Relaxed surfaces of Cu2HgSnSe4 (I-42m)

Miller indices refer to the conventional cell with roughly a = 5.8 Å, c = 11.4 Å. A slab's termination, or an adsorbate's site, needn't be the most stable one. Unless it was free, the lattice is the bulk crystal's, which may come from another functional.

A (001) slab with N added as an adsorbate (4 Cu, 2 Hg, 1 N, 8 Se and 2 Sn atoms), relaxed in RPBE with the first 11 atoms held:
17
Lattice="6.0174 0 0 0 6.0174 0 0 0 26.0442" pbc="T T F"
Cu 0 3.009 7.056
Se 1.69 1.489 7.156
Se 4.327 4.528 7.156
Hg 0 0 8.757
Sn 3.009 3.009 8.862
Se 4.476 1.536 10.5
Se 1.541 4.481 10.5
Cu 3.009 0 11.786
Cu 0 3.009 11.758
Se 1.467 1.472 13.044
Se 4.55 4.545 13.044
Hg 3.092 2.907 14.688
Sn 6.009 0.043 14.767
Se 4.726 1.551 16.5
N 1.146 5.539 16.473
Cu 2.89 0.222 16.598
Se 1.92 3.913 16.906

A (001) slab with N added as an adsorbate (4 Cu, 2 Hg, 1 N, 8 Se and 2 Sn atoms), relaxed in RPBE with the first 11 atoms held:
17
Lattice="6.0174 0 0 0 6.0174 0 0 0 26.0442" pbc="T T F"
Cu 0 3.009 7.056
Se 1.69 1.489 7.156
Se 4.327 4.528 7.156
Hg 0 0 8.757
Sn 3.009 3.009 8.862
Se 4.476 1.536 10.5
Se 1.541 4.481 10.5
Cu 3.009 0 11.786
Cu 0 3.009 11.758
Se 1.467 1.472 13.044
Se 4.55 4.545 13.044
Sn 5.802 0.229 14.731
Hg 2.819 3.247 14.697
Se 0.905 4.349 16.307
Se 4.478 1.899 16.769
Cu 2.295 5.758 17.403
N 3.466 1.032 17.836

A (001) slab with H added as an adsorbate (4 Cu, 1 H, 2 Hg, 8 Se and 2 Sn atoms), relaxed in RPBE with the first 11 atoms held:
17
Lattice="6.0174 0 0 0 6.0174 0 0 0 26.0442" pbc="T T F"
Cu 0 3.009 7.056
Se 1.69 1.489 7.156
Se 4.327 4.528 7.156
Hg 0 0 8.757
Sn 3.009 3.009 8.862
Se 4.476 1.536 10.5
Se 1.541 4.481 10.5
Cu 3.009 0 11.786
Cu 0 3.009 11.758
Se 1.467 1.472 13.044
Se 4.55 4.545 13.044
Sn 0 0 14.607
Hg 3.009 3.009 15.074
Cu 3.009 0 16.649
Se 4.879 1.296 16.7
Se 1.139 4.722 16.7
H 0 0 17.228

A (001) slab (4 Cu, 2 Hg, 8 Se and 2 Sn atoms), relaxed in r2SCAN:
16
Lattice="5.8641 0 0 0 5.8641 0 0 0 25.7623" pbc="T T F"
Cu 0 2.932 8.333
Se 1.661 1.426 8.367
Se 4.203 4.438 8.367
Hg 0 0 9.955
Sn 2.932 2.932 10.035
Se 4.366 1.499 11.641
Se 1.498 4.365 11.641
Cu 2.932 0 12.884
Cu 0 2.932 12.879
Se 1.434 1.433 14.122
Se 4.43 4.431 14.122
Sn 0 0 15.728
Hg 2.932 2.932 15.807
Cu 2.932 0 17.429
Se 4.593 1.506 17.395
Se 1.271 4.358 17.395

A (001) slab with HgSe4Sn beyond the crystal's formula (6 Cu, 4 Hg, 16 Se and 4 Sn atoms), relaxed in r2SCAN:
30
Lattice="5.8641 0 0 0 11.7282 0 0 0 25.7623" pbc="T T F"
Se 4.419 1.673 8.427
Se 1.562 4.287 8.386
Se 4.315 7.452 8.405
Se 1.437 10.041 8.445
Cu 2.93 11.719 8.426
Hg 0.002 5.856 9.689
Hg 5.863 0.005 9.924
Sn 2.906 3.006 10.041
Sn 2.958 8.719 10.059
Se 1.496 1.508 11.648
Se 4.401 4.407 11.626
Se 1.466 7.31 11.642
Se 4.366 10.228 11.662
Cu 2.944 0.018 12.893
Cu 5.854 2.952 12.89
Cu 2.922 5.844 12.872
Cu 0.012 8.778 12.87
Se 4.398 1.486 14.12
Se 1.469 4.389 14.136
Se 4.428 7.288 14.114
Se 1.434 10.296 14.1
Sn 0.026 0.077 15.704
Sn 5.838 5.79 15.721
Hg 2.931 8.792 15.838
Hg 2.934 2.94 16.073
Se 1.487 7.124 17.336
Cu 5.862 8.805 17.336
Se 4.369 10.483 17.317
Se 1.382 1.344 17.358
Se 4.494 4.51 17.376

A (001) slab with Cu2Hg2Se4 beyond the crystal's formula (10 Cu, 6 Hg, 20 Se and 4 Sn atoms), relaxed in r2SCAN:
40
Lattice="5.8641 0 0 0 11.7282 0 0 0 31.5035" pbc="T T F"
Hg 5.862 0.006 8.41
Se 1.778 1.702 8.665
Se 4.083 10.037 8.653
Cu 2.933 0.004 9.886
Cu 5.403 9.281 10.446
Cu 0.456 2.45 10.46
Se 1.421 4.488 11.16
Se 4.442 7.242 11.151
Se 4.405 1.41 11.372
Se 1.459 10.311 11.362
Sn -0.001 5.87 12.799
Hg 2.823 3.07 12.861
Hg 3.038 8.654 12.853
Sn 0 11.719 12.958
Se 1.455 1.431 14.535
Se 4.45 4.463 14.479
Se 1.402 7.292 14.484
Se 4.42 10.268 14.54
Cu 0.005 2.951 15.725
Cu 2.928 5.883 15.719
Cu 5.86 8.778 15.784
Cu 2.938 11.71 15.779
Se 4.387 1.501 16.968
Se 1.488 4.393 16.963
Se 4.334 7.368 17.019
Se 1.518 10.198 17.024
Sn 2.932 2.941 18.546
Hg 5.755 11.59 18.643
Hg 0.106 6.006 18.65
Sn 2.932 8.79 18.704
Se 1.473 1.522 20.131
Se 4.391 4.349 20.142
Se 4.353 10.173 20.344
Se 1.51 7.418 20.352
Cu 3.388 0.482 21.044
Cu 2.471 5.379 21.058
Cu 0.001 2.929 21.618
Se 4.71 1.23 22.839
Se 1.151 4.623 22.851
Hg 2.93 2.926 23.094

A (001) slab with Hg2 beyond the crystal's formula (4 Cu, 4 Hg, 8 Se and 2 Sn atoms), relaxed in r2SCAN:
18
Lattice="5.8641 0 0 0 5.8641 0 0 0 31.5035" pbc="T T F"
Hg 0 0 8.052
Cu 2.932 0 11.164
Se 1.274 1.51 11.234
Se 4.59 4.354 11.234
Hg 2.932 2.932 12.821
Sn 0 0 12.903
Se 4.43 1.432 14.51
Se 1.434 4.432 14.51
Cu 2.932 0 15.75
Cu 0 2.932 15.754
Se 1.498 1.5 16.994
Se 4.366 4.364 16.994
Sn 2.932 2.932 18.601
Hg 0 0 18.682
Se 4.206 1.422 20.269
Cu 0 2.932 20.34
Se 1.658 4.442 20.269
Hg 2.932 2.932 23.452

A (001) slab with Hg2Se8Sn2 beyond the crystal's formula (8 Cu, 6 Hg, 24 Se and 6 Sn atoms), relaxed in r2SCAN:
44
Lattice="5.8641 0 0 0 11.7282 0 0 0 29.0182" pbc="T T F"
Se 4.195 0.99 7.099
Se 1.669 4.874 7.099
Se 5.025 7.951 7.328
Se 0.839 9.642 7.328
Hg 2.932 2.932 8.26
Sn 0.204 5.911 8.832
Sn 5.661 11.682 8.832
Hg 2.932 8.796 8.995
Se 1.412 1.431 10.214
Se 4.452 4.434 10.214
Se 1.481 7.274 10.59
Se 4.383 10.318 10.59
Cu 0 2.932 11.484
Cu 2.818 0.124 11.646
Cu 3.046 5.74 11.646
Cu 0 8.796 11.753
Se 4.353 1.566 12.836
Se 1.511 4.299 12.836
Se 4.366 7.324 12.93
Se 1.498 10.269 12.93
Hg 0 0.104 14.509
Sn 2.932 2.932 14.509
Hg 0 5.76 14.509
Sn 2.932 8.796 14.509
Se 1.498 7.324 16.088
Se 4.366 10.269 16.088
Se 1.511 1.566 16.182
Se 4.353 4.299 16.182
Cu 0 8.796 17.265
Cu 3.046 0.124 17.372
Cu 2.818 5.74 17.372
Cu 0 2.932 17.534
Se 4.383 7.274 18.428
Se 1.481 10.318 18.428
Se 4.452 1.431 18.805
Se 1.412 4.434 18.805
Hg 2.932 8.796 20.023
Sn 5.661 5.911 20.186
Sn 0.204 11.682 20.186
Hg 2.932 2.932 20.758
Se 0.839 7.951 21.691
Se 5.025 9.642 21.691
Se 1.669 0.99 21.919
Se 4.195 4.874 21.919

A (001) slab with C added as an adsorbate (1 C, 4 Cu, 2 Hg, 8 Se and 2 Sn atoms), relaxed in RPBE with the first 11 atoms held:
17
Lattice="6.0174 0 0 0 6.0174 0 0 0 26.0442" pbc="T T F"
Cu 0 3.009 7.056
Se 1.69 1.489 7.156
Se 4.327 4.528 7.156
Hg 0 0 8.757
Sn 3.009 3.009 8.862
Se 4.476 1.536 10.5
Se 1.541 4.481 10.5
Cu 3.009 0 11.786
Cu 0 3.009 11.758
Se 1.467 1.472 13.044
Se 4.55 4.545 13.044
Sn 0.263 5.855 14.704
Hg 3.536 3.096 14.872
C 2.818 1.95 16.513
Cu 1.609 4.806 16.724
Se 3.5 0.239 16.769
Se 1.354 2.573 17.453

A (001) slab with C added as an adsorbate (1 C, 4 Cu, 2 Hg, 8 Se and 2 Sn atoms), relaxed in RPBE with the first 11 atoms held:
17
Lattice="6.0174 0 0 0 6.0174 0 0 0 26.0442" pbc="T T F"
Cu 0 3.009 7.056
Se 1.69 1.489 7.156
Se 4.327 4.528 7.156
Hg 0 0 8.757
Sn 3.009 3.009 8.862
Se 4.476 1.536 10.5
Se 1.541 4.481 10.5
Cu 3.009 0 11.786
Cu 0 3.009 11.758
Se 1.467 1.472 13.044
Se 4.55 4.545 13.044
C 1.237 0.939 14.754
Hg 3.258 3.421 15.187
Sn 5.465 5.881 15.368
Cu 2.325 0.198 16.17
Se 1.093 4.278 16.749
Se 4.095 1.513 16.961

A (001) slab with O added as an adsorbate (4 Cu, 2 Hg, 1 O, 8 Se and 2 Sn atoms), relaxed in RPBE with the first 11 atoms held:
17
Lattice="6.0174 0 0 0 6.0174 0 0 0 26.0442" pbc="T T F"
Cu 0 3.009 7.056
Se 1.69 1.489 7.156
Se 4.327 4.528 7.156
Hg 0 0 8.757
Sn 3.009 3.009 8.862
Se 4.476 1.536 10.5
Se 1.541 4.481 10.5
Cu 3.009 0 11.786
Cu 0 3.009 11.758
Se 1.467 1.472 13.044
Se 4.55 4.545 13.044
Sn 0.116 5.935 14.659
Hg 2.899 3.036 14.822
O 5.7 1.469 15.916
Se 1.21 4.484 16.493
Cu 2.756 0.124 16.72
Se 4.202 1.871 16.884

A (001) slab with O added as an adsorbate (4 Cu, 2 Hg, 1 O, 8 Se and 2 Sn atoms), relaxed in RPBE with the first 11 atoms held:
17
Lattice="6.0174 0 0 0 6.0174 0 0 0 26.0442" pbc="T T F"
Cu 0 3.009 7.056
Se 1.69 1.489 7.156
Se 4.327 4.528 7.156
Hg 0 0 8.757
Sn 3.009 3.009 8.862
Se 4.476 1.536 10.5
Se 1.541 4.481 10.5
Cu 3.009 0 11.786
Cu 0 3.009 11.758
Se 1.467 1.472 13.044
Se 4.55 4.545 13.044
Sn 6.013 0.013 14.676
Hg 3.066 2.978 14.81
Se 1.068 4.247 16.286
Se 4.848 1.697 16.531
Cu 2.627 5.621 17.09
O 4.002 0.674 17.692

A (001) slab with CO added as an adsorbate (1 C, 4 Cu, 2 Hg, 1 O, 8 Se and 2 Sn atoms), relaxed in RPBE with the first 11 atoms held:
18
Lattice="6.0174 0 0 0 6.0174 0 0 0 26.0442" pbc="T T F"
Cu 0 3.009 7.056
Se 1.69 1.489 7.156
Se 4.327 4.528 7.156
Hg 0 0 8.757
Sn 3.009 3.009 8.862
Se 4.476 1.536 10.5
Se 1.541 4.481 10.5
Cu 3.009 0 11.786
Cu 0 3.009 11.758
Se 1.467 1.472 13.044
Se 4.55 4.545 13.044
Sn 0.017 6.01 14.664
Hg 3.016 2.98 14.78
Se 4.61 1.42 16.346
Se 1.363 4.529 16.358
Cu 3.294 5.627 17.24
C 3.886 4.975 18.872
O 4.245 4.625 19.906

A (211) slab (10 Cu, 5 Hg, 20 Se and 5 Sn atoms), relaxed in r2SCAN+rVV10 with the first 16 atoms held:
40
Lattice="7.0429 0 0 -0.2078 10.8465 0 0 0 27.9427" pbc="T T F"
Se 2.282 8.653 11.643
Sn 6.835 9.277 11.9
Se 0.894 4.499 12.228
Cu 5.73 5.4 12.536
Se 0.14 0.812 12.879
Hg 4.626 1.523 13.171
Se 5.52 7.636 13.392
Cu 3.314 8.492 13.807
Se 4.698 3.992 14.187
Sn 2.209 4.615 14.443
Se 3.103 10.684 14.771
Cu 1.105 0.738 15.079
Se 2.349 6.997 15.423
Hg 6.835 7.708 15.715
Se 0.894 2.974 15.936
Cu 5.73 3.831 16.351
Se 3.319 3.156 7.184
Cu 1.388 3.915 8.15
Se 0.61 6.082 8.159
Se -0.02 2.29 9.067
Sn 4.629 3.175 9.292
Cu 5.966 7.023 9.367
Se 5.662 9.343 9.64
Hg 1.971 6.272 10.326
Se 4.563 5.505 10.472
Cu 3.697 10.175 10.57
Se 3.287 1.559 10.872
Cu 0.973 2.319 11.199
Se -0.183 10.206 16.763
Sn 4.576 0.081 16.969
Se 5.633 6.04 17.37
Cu 3.342 6.834 17.637
Hg 2.559 3.561 17.895
Se 4.882 2.346 18.07
Se 2.928 9.215 18.363
Cu 0.526 9.236 18.757
Se 2.381 5.581 19.434
Sn 6.776 5.528 19.784
Hg 4.863 8.631 19.784
Se 0.017 8.143 20.741

A (213) slab (10 Cu, 5 Hg, 20 Se and 5 Sn atoms), relaxed in r2SCAN+rVV10 with the first 14 atoms held:
40
Lattice="7.0429 0 0 2.4169 12.821 0 0 0 24.8664" pbc="T T F"
Se 4.553 11.773 10.481
Hg 4.626 3.111 10.906
Se 5.941 0.816 11.27
Cu 1.105 5.102 11.444
Se 2.069 2.911 11.648
Sn 4.626 7.094 11.982
Se 5.941 4.91 12.377
Cu 8.147 9.085 12.52
Se 2.137 6.918 12.633
Hg 4.626 11.077 13.058
Se 5.941 8.782 13.422
Cu 5.73 0.247 13.596
Se 2.069 10.877 13.8
Sn 2.209 2.239 14.134
Sn 7.083 3.836 7.11
Se 7.261 12.693 7.319
Cu 3.452 1.643 7.798
Se 1.136 1.617 7.968
Se 4.584 3.67 8.279
Cu 3.506 5.629 8.825
Se 1.2 5.388 9.055
Hg 7.171 7.677 9.27
Se 4.49 7.682 9.417
Sn 7.036 12.047 9.695
Cu 3.565 9.778 9.876
Se 8.294 9.799 10.211
Cu 1.051 1.209 10.272
Se 3.525 0.02 14.571
Se 6.659 2.244 14.693
Cu 5.497 4.486 14.697
Hg 1.858 6.085 15.323
Se 3.406 3.884 15.631
Cu 5.713 8.101 15.751
Se 6.522 5.936 16.203
Sn 2.074 9.868 16.213
Cu 5.373 11.512 16.407
Hg 7.152 0.603 16.473
Se 3.477 7.821 16.587
Se 6.744 9.775 17.119
Se 3.424 11.543 17.763

A (111) slab (12 Cu, 6 Hg, 24 Se and 6 Sn atoms), relaxed in r2SCAN+rVV10 with the first 19 atoms held:
48
Lattice="8.2515 0 0 -4.1258 12.1384 0 0 0 25.4234" pbc="T T F"
Se 4.126 3.121 10.523
Hg 0 10.736 11.02
Sn 4.126 10.736 11.02
Se 2.005 0.123 11.572
Se 6.246 0.123 11.572
Cu -2.063 7.351 11.99
Cu 2.063 7.351 11.99
Se 4.126 8.529 12.354
Se 0 8.49 12.463
Hg 0 3.966 12.96
Sn 4.126 3.966 12.96
Se 2.121 5.492 13.512
Se 6.131 5.492 13.512
Cu 2.063 0.581 13.93
Cu 6.189 0.581 13.93
Se 4.126 1.758 14.294
Se 0 1.719 14.403
Sn 0 9.334 14.9
Hg 4.126 9.334 14.9
Sn 0 12.115 6.683
Hg 0 0.737 7.68
Se 2.329 1.684 7.677
Se 5.923 1.684 7.677
Se 0 10.055 8.436
Sn 0 5.181 8.529
Se 4.126 10.103 8.511
Cu -2.059 9.003 8.753
Cu 2.059 9.003 8.753
Se -1.863 6.847 9.638
Se 1.863 6.847 9.638
Hg 4.126 5.631 9.652
Cu 2.031 2.003 10.032
Cu 6.221 2.003 10.032
Se 0 3.258 10.401
Se -2.026 10.88 15.393
Se 2.026 10.88 15.393
Cu 2.087 6.091 15.855
Cu 6.164 6.091 15.855
Se 0 7.221 16.311
Se 4.126 7.168 16.332
Sn 0 2.715 16.819
Hg 4.126 2.518 17.052
Se 2.031 4.16 17.316
Se 6.221 4.16 17.316
Cu -2.04 12.003 17.444
Cu 2.04 12.003 17.444
Se 0 0.554 18.202
Se 4.126 0.268 18.368

A (102) slab (12 Cu, 6 Hg, 24 Se and 6 Sn atoms), relaxed in r2SCAN+rVV10:
48
Lattice="5.8347 0 0 0 16.3247 0 0 0 24.817" pbc="T T F"
Se 1.274 6.1 7.003
Se 1.591 2.402 7.147
Sn 5.662 8.338 7.159
Se 1.41 14.124 7.273
Se 1.599 10.226 7.406
Hg 0.495 0.229 7.764
Cu 0.291 4.19 7.894
Cu 0.387 12.123 7.989
Hg 2.807 6.264 9.068
Cu 2.738 1.993 9.167
Se 4.258 12.016 9.246
Se 4.267 3.902 9.276
Sn 2.897 14.22 9.335
Cu 2.868 10.03 9.396
Se 4.235 0.108 9.481
Se 4.448 8.259 9.531
Se 1.359 1.854 11.195
Se 1.43 9.949 11.318
Sn 5.775 4.014 11.352
Hg 5.803 12.194 11.44
Cu 5.754 16.248 11.352
Se 1.407 6.129 11.466
Cu 5.812 8.042 11.493
Se 1.461 14.389 11.498
Cu 2.895 6.018 13.324
Se 4.378 15.995 13.319
Hg 2.885 1.866 13.377
Se 4.325 7.931 13.351
Se 4.347 4.111 13.499
Sn 2.858 10.046 13.465
Cu 2.836 14.137 13.465
Se 4.276 12.206 13.622
Se 1.531 5.801 15.286
Se 1.317 13.952 15.336
Cu 5.785 4.03 15.421
Se 1.35 10.158 15.541
Sn 5.814 16.164 15.482
Se 1.341 2.043 15.571
Hg 5.725 7.796 15.749
Cu 5.656 12.067 15.65
Cu 3.304 1.937 16.828
Cu 3.208 9.87 16.923
Hg 3.412 13.831 17.053
Se 4.516 3.834 17.411
Se 4.328 16.261 17.544
Sn 2.744 5.722 17.658
Se 4.508 11.658 17.67
Se 4.192 7.96 17.814

A (101) slab (12 Cu, 6 Hg, 24 Se and 6 Sn atoms), relaxed in r2SCAN+rVV10:
48
Lattice="5.8347 0 0 0 12.8204 0 0 0 29.8663" pbc="T T F"
Se 4.451 4.42 7.612
Se 1.684 10.677 7.787
Hg 0.04 12.46 8.252
Cu 3.057 3.271 8.965
Se 1.601 7.038 8.967
Cu 0.465 9.07 9.05
Se 4.001 0.978 9.184
Sn 5.775 5.208 9.562
Sn 2.978 11.455 9.944
Se 4.37 9.303 10.32
Se 1.241 3.059 10.356
Cu 2.852 7.483 10.919
Cu 5.658 1.177 10.983
Se 4.482 5.914 11.716
Se 1.345 12.294 11.758
Hg 2.926 3.866 12.25
Hg 5.821 10.057 12.476
Se 4.325 1.647 12.948
Se 1.557 8.003 12.913
Cu 0.042 6.285 13.635
Cu 2.799 12.742 13.63
Se 1.452 4.509 14.415
Se 4.233 10.947 14.388
Sn 5.815 2.453 14.9
Sn 2.898 8.811 14.967
Se 1.315 0.318 15.478
Se 4.369 6.755 15.451
Cu 2.96 4.98 16.231
Cu 5.717 11.343 16.236
Se 1.407 9.617 16.918
Se 4.475 3.261 16.954
Hg 2.904 1.207 17.391
Hg 0.008 7.398 17.616
Se 4.262 11.79 18.108
Se 1.564 5.351 18.15
Cu 5.769 3.781 18.947
Cu 2.741 10.087 18.883
Se 1.453 1.961 19.546
Se 4.158 8.205 19.51
Sn 0.06 12.63 19.923
Sn 2.858 6.056 20.304
Se 1.084 10.287 20.682
Cu 3.382 2.195 20.817
Se 4.519 4.226 20.899
Cu 0.139 7.993 20.902
Hg 2.957 11.625 21.614
Se 4.601 0.588 22.079
Se 1.534 6.844 22.254

A (111) slab (12 Cu, 6 Hg, 24 Se and 6 Sn atoms), relaxed in r2SCAN+rVV10 with the first 20 atoms held:
48
Lattice="8.2515 0 0 -4.1258 12.1384 0 0 0 25.5018" pbc="T T F"
Se -2.005 6.894 10.602
Se 2.005 6.894 10.602
Cu 2.063 1.983 11.02
Cu 6.189 1.983 11.02
Se 0 3.161 11.384
Se 4.126 3.121 11.493
Hg 0 10.736 11.99
Sn 4.126 10.736 11.99
Se 2.005 0.123 12.542
Se 6.246 0.123 12.542
Cu -2.063 7.351 12.96
Cu 2.063 7.351 12.96
Se 4.126 8.529 13.324
Se 0 8.49 13.433
Hg 0 3.966 13.93
Sn 4.126 3.966 13.93
Se 2.121 5.492 14.482
Se 6.131 5.492 14.482
Cu 2.063 0.581 14.9
Cu 6.189 0.581 14.9
Se 4.126 4.692 7.266
Se 0 4.7 7.545
Sn 0 12.112 7.453
Cu 2.11 3.709 7.754
Cu 6.142 3.709 7.754
Hg 0 0.389 8.653
Se 2.273 1.543 8.656
Se 5.979 1.543 8.656
Se 0 10.163 9.33
Se 4.126 9.968 9.472
Cu -1.984 9.003 9.63
Cu 1.984 9.003 9.63
Hg 4.126 5.338 9.774
Sn 0 5.375 9.991
Se 4.126 1.764 15.297
Se 0 1.743 15.382
Sn 0 9.366 15.886
Hg 4.126 9.2 16.091
Se -2.02 10.846 16.389
Se 2.02 10.846 16.389
Cu -2.058 6.133 16.83
Cu 2.058 6.133 16.83
Se 0 7.255 17.318
Hg 4.126 3.275 17.515
Se 4.126 7.039 17.503
Sn 0 2.557 17.885
Se 1.908 4.249 18.358
Se 6.344 4.249 18.358

A (321) slab (14 Cu, 7 Hg, 28 Se and 7 Sn atoms), relaxed in r2SCAN+rVV10 with the first 23 atoms held:
56
Lattice="7.0429 0 0 2.0012 17.2202 0 0 0 26.8689" pbc="T T F"
Cu 1.105 2.752 11.317
Se 6.975 12.239 11.534
Hg 4.418 12.985 11.718
Se 0.894 5.062 11.947
Cu 5.73 5.998 12.118
Se 4.491 15.577 12.357
Sn 2.001 16.232 12.519
Se 5.52 8.336 12.636
Cu 3.314 9.245 12.919
Se 7.183 1.512 13.136
Hg 4.626 2.258 13.32
Se 3.103 11.555 13.549
Cu 7.94 12.491 13.72
Se 4.698 4.849 13.959
Sn 2.209 5.504 14.121
Se 7.729 14.829 14.238
Cu 5.523 15.737 14.522
Se 2.349 8.005 14.738
Hg 6.835 8.751 14.922
Se 3.311 0.827 15.151
Cu 1.105 1.764 15.323
Se 6.908 11.342 15.562
Sn 4.418 11.997 15.723
Se 3.389 2.949 7.128
Se 7.654 5.941 7.636
Cu 1.446 3.815 7.972
Cu 5.981 7.029 8.733
Se 5.586 9.341 8.689
Se 7.102 2.39 9.195
Sn 4.694 3.253 9.22
Se 3.195 12.579 9.42
Cu 3.652 10.344 9.57
Hg 1.98 6.4 9.75
Se 4.573 5.72 10.065
Cu 8.403 13.639 10.285
Se 7.911 15.93 10.256
Se 2.249 8.916 10.793
Sn 6.834 9.726 10.868
Se 3.343 1.901 11.015
Cu 5.928 16.859 11.036
Se 0.98 4.114 15.903
Cu 5.764 4.983 16.139
Hg 2.382 15.663 16.122
Se 4.679 14.444 16.409
Se 5.624 7.317 16.783
Cu 3.345 8.133 16.937
Se 7.12 0.715 17.21
Se 2.95 10.577 17.369
Sn 4.481 1.015 17.569
Cu 7.583 10.644 17.686
Hg 2.832 4.863 17.783
Se 5.02 3.595 17.944
Se 2.359 7.13 18.862
Hg 4.882 10.195 18.862
Sn 6.776 7.094 19.237
Se 7.103 9.833 19.808

A (321) slab (14 Cu, 7 Hg, 28 Se and 7 Sn atoms), relaxed in r2SCAN+rVV10 with the first 20 atoms held:
56
Lattice="7.0429 0 0 2.0012 17.2202 0 0 0 25.2666" pbc="T T F"
Se 2.282 9.084 10.755
Sn 6.835 9.739 10.917
Se 3.311 1.843 11.033
Cu 1.105 2.752 11.317
Se 6.975 12.239 11.534
Hg 4.418 12.985 11.718
Se 0.894 5.062 11.947
Cu 5.73 5.998 12.118
Se 4.491 15.577 12.357
Sn 2.001 16.232 12.519
Se 5.52 8.336 12.636
Cu 3.314 9.245 12.919
Se 7.183 1.512 13.136
Hg 4.626 2.258 13.32
Se 3.103 11.555 13.549
Cu 7.94 12.491 13.72
Se 4.698 4.849 13.959
Sn 2.209 5.504 14.121
Se 7.729 14.829 14.238
Cu 5.523 15.737 14.522
Se 3.278 2.771 7.117
Se 6.956 13.019 7.36
Se 7.736 6.121 7.613
Cu 1.456 3.974 7.854
Se 4.772 16.596 8.091
Sn 4.982 14.054 8.33
Cu 5.987 7.087 8.748
Se 5.637 9.415 8.702
Hg 0.452 0.02 9.004
Se 7.051 2.615 9.151
Sn 4.508 3.261 9.215
Se 3.051 12.691 9.375
Cu 3.699 10.455 9.491
Cu 7.666 13.481 9.56
Hg 1.973 6.529 9.798
Se 4.575 5.729 10.043
Se 7.731 15.811 10.318
Cu 5.446 16.727 10.422
Se 2.191 8.02 14.697
Se 3.431 0.843 15.198
Hg 6.486 8.307 15.173
Se 6.726 11.105 15.218
Cu 1.158 1.687 15.335
Se 0.734 4.086 15.765
Sn 4.364 11.986 15.779
Hg 2.424 15.627 16.098
Cu 5.435 4.908 16.273
Se 4.719 14.441 16.406
Cu 3.702 8.414 16.467
Cu 1.385 10.946 16.666
Hg 2.719 3.864 17.229
Se 5.473 7.112 17.166
Se 0.196 0.66 17.266
Sn 4.609 0.79 17.65
Se 3.37 10.507 17.609
Se 4.933 3.479 18.168
